Relaxed structures: In0.625Ga0.375As/In0.4375Al0.5Ga0.0625As on InP(001)

Each layer is strained to the substrate's lattice, and an alloy is one quasirandom cell.

A superlattice of the two layers (Al14As48Ga8In26), relaxed in r2SCAN:
96
Lattice="8.3226 0 0 0 8.3226 0 0 0 35.2945" pbc="T T T"
Ga 4.168 4.176 0.697
In 8.321 4.181 0.695
In 4.165 8.299 0.713
In 8.319 8.298 0.701
As 2.19 4.162 2.157
As 6.136 4.183 2.15
As 2.077 8.32 2.28
As 6.246 8.305 2.274
In 2.122 2.119 3.805
In 6.205 2.121 3.755
In 2.124 6.202 3.808
In 6.205 6.203 3.794
As 8.299 2.189 5.308
As 8.309 6.134 5.321
As 4.191 2.078 5.422
As 4.182 6.245 5.437
Ga 4.203 0.003 6.795
In 8.28 0.004 6.77
Ga 4.191 4.158 6.773
Ga 8.279 4.159 6.759
As 2.072 4.16 8.039
As 2.182 0.002 8.151
As 6.235 4.161 8.21
As 6.139 0 8.322
In 2.112 2.12 9.65
Ga 6.204 2.117 9.651
In 2.112 6.203 9.65
Ga 6.204 6.205 9.653
As 8.223 2.083 11.047
As 8.222 6.24 11.052
As 4.257 2.187 11.157
As 4.258 6.136 11.163
In 4.201 0.004 12.622
In 8.28 0.004 12.623
Ga 4.213 4.158 12.622
In 8.292 4.159 12.629
As 2.2 4.159 14.042
As 2.082 0.003 14.149
As 6.138 4.149 14.124
As 6.24 0.015 14.233
In 2.13 2.113 15.69
In 2.132 6.21 15.683
In 6.201 6.211 15.713
In 6.2 2.115 15.761
As 0.023 2.188 17.244
As 0.005 6.13 17.205
As 4.167 6.253 17.348
As 4.144 2.07 17.385
Al 4.168 4.176 18.681
Al 8.318 4.175 18.663
Al 4.172 8.308 18.733
In 8.317 8.305 18.674
As 6.247 4.162 20.048
As 2.077 4.252 19.993
As 2.168 8.234 20.146
As 6.161 0.004 20.201
In 2.093 2.134 21.544
Al 6.231 2.134 21.493
Al 2.094 6.189 21.498
Al 6.231 6.194 21.48
As 4.169 6.127 22.85
As 8.316 6.151 22.829
As 4.288 2.185 22.978
As 8.202 2.176 22.956
Al 4.193 4.195 24.364
Ga 8.28 4.202 24.354
In 4.204 8.28 24.37
In 8.281 8.286 24.373
As 2.084 4.169 25.662
As 6.226 4.28 25.783
As 2.081 0.006 25.87
As 6.242 8.22 25.994
In 2.099 2.149 27.342
In 6.227 2.146 27.343
In 2.099 6.186 27.343
Al 6.231 6.191 27.344
As 8.215 6.122 28.773
As 4.276 6.216 28.843
As 0.001 2.188 28.894
As 4.164 2.094 28.962
Al 4.197 8.283 30.237
Al 4.196 4.19 30.265
Al 8.286 4.194 30.277
In 8.281 8.28 30.275
As 2.085 4.283 31.555
As 2.198 8.203 31.65
As 6.235 4.165 31.688
As 6.114 8.319 31.783
In 2.118 2.111 33.037
Al 6.206 2.11 33.094
Al 2.117 6.209 33.073
Al 6.208 6.212 33.097
As 8.238 2.075 34.45
As 0.01 6.243 34.369
As 4.154 6.136 34.493
As 4.246 2.178 34.57
